Relaxed point defects in MnFeSiO5 (Pnnm)

Each is one defect in a periodic cell, named by the atoms that it adds and removes. Nearby atoms may have rearranged, and its site needn't be the most stable one. Unless it was free, the lattice is the bulk crystal's, which may come from another functional.

One O vacancy (Fe16Mn16O79Si16), relaxed in r2SCAN+U:
127
Lattice="0.0107 0 11.5047 8.2716 8.2987 -5.7447 0 16.5974 0" pbc="T T T"
Mn 8.271 24.888 -4.348
O 6.131 13.789 -4.24
O 6.07 21.993 -4.205
Si 6.161 6.32 -2.873
O 4.982 7.45 -2.858
Fe 5.18 9.469 -2.854
O 4.781 11.395 -2.893
Fe 5.192 17.769 -2.862
O 4.759 19.686 -2.879
O 7.57 23.787 -2.869
Si 6.19 14.641 -2.846
O 7.585 15.488 -2.813
O 4.992 15.752 -2.849
O 6.076 13.659 -1.557
Mn 4.121 4.153 -1.482
Mn 4.12 12.438 -1.48
O 6.07 21.987 -1.542
Mn 8.25 8.291 -1.391
Mn 8.267 16.612 -1.376
O 6.295 9.542 -1.322
O 1.936 15.355 -1.333
O 6.283 17.853 -1.316
O 0.652 1.047 -0.006
Fe 1.077 2.941 0.005
O 0.753 5.097 0.001
O 3.374 5.241 -0.001
Si 2.005 6.16 -0.003
O 0.648 9.417 -0.002
Si 6.207 10.476 0.005
Fe 1.073 11.249 0.001
O 4.797 11.341 0.003
O 7.385 11.605 0.005
O 0.85 13.295 -0.005
O 3.44 13.561 -0.003
Fe 7.184 13.633 -0.005
Si 2.026 14.421 -0.004
O 7.613 15.537 0.006
Si 6.204 18.786 0.007
O 4.798 19.666 0.006
O 7.389 19.91 0.007
Fe 7.185 21.918 -0.002
O 7.608 23.835 0.009
O 1.919 7.08 1.328
O 6.301 9.545 1.333
O 1.94 15.358 1.324
O 6.29 17.856 1.333
Mn 8.254 8.32 1.401
Mn 0.012 8.37 1.438
Mn 8.268 16.641 1.386
Mn 4.12 4.182 1.485
Mn 4.117 12.466 1.481
O 6.074 13.665 1.548
O 6.071 21.99 1.541
O 2.136 2.933 1.557
O 2.174 11.251 1.581
Si 6.193 14.64 2.84
O 7.587 15.491 2.814
O 4.995 15.751 2.847
O 0.66 1.108 2.872
O 3.473 5.228 2.884
Si 6.166 6.32 2.873
Fe 3.04 7.15 2.871
O 4.988 7.451 2.856
O 3.247 9.173 2.886
Fe 5.185 9.47 2.869
Si 2.081 10.328 2.916
O 4.789 11.398 2.884
O 3.489 13.531 2.884
Fe 3.051 15.438 2.864
O 3.244 17.46 2.862
Fe 5.196 17.769 2.88
Si 2.063 18.584 2.882
O 4.765 19.686 2.874
O 7.576 23.787 2.872
O 0.672 9.513 3.006
O 2.156 2.915 4.208
O 2.241 11.265 4.245
O 6.138 13.778 4.229
O 6.081 21.992 4.203
Mn 4.127 4.14 4.277
Mn 4.092 12.429 4.273
O 1.96 7.07 4.424
O 6.276 9.496 4.427
O 1.952 15.376 4.418
O 6.282 17.794 4.443
Mn 8.278 24.858 4.357
O 0.626 1.076 5.745
O 0.862 5.01 5.748
Si 2.044 6.138 5.749
O 0.654 9.397 5.749
O 0.864 13.32 5.749
Fe 7.134 13.399 5.746
O 3.453 13.576 5.749
Si 2.044 14.449 5.748
Fe 7.19 21.893 5.75
Fe 1.055 2.994 5.757
O 3.445 5.255 5.75
Si 6.181 10.404 5.758
Fe 1.075 11.299 5.756
O 4.844 11.37 5.756
O 7.406 11.504 5.758
Si 6.211 18.752 5.759
O 4.802 19.63 5.757
O 7.376 19.891 5.755
O 7.625 23.819 5.761
O 1.964 7.072 7.073
O 6.282 9.499 7.09
O 1.959 15.379 7.078
O 6.289 17.798 7.077
Mn 4.128 4.168 7.231
Mn 4.09 12.456 7.232
O 2.155 2.918 7.304
O 2.24 11.266 7.266
O 0.677 9.511 8.51
O 0.665 1.108 8.635
O 3.479 5.228 8.633
Fe 3.045 7.149 8.623
O 3.252 9.172 8.624
Si 2.088 10.327 8.594
O 3.498 13.532 8.63
Fe 3.058 15.438 8.629
O 3.25 17.461 8.649
Si 2.069 18.584 8.629
O 2.185 11.252 9.927
O 2.147 2.931 9.955
Mn 0.011 8.342 10.061
O 1.924 7.074 10.168
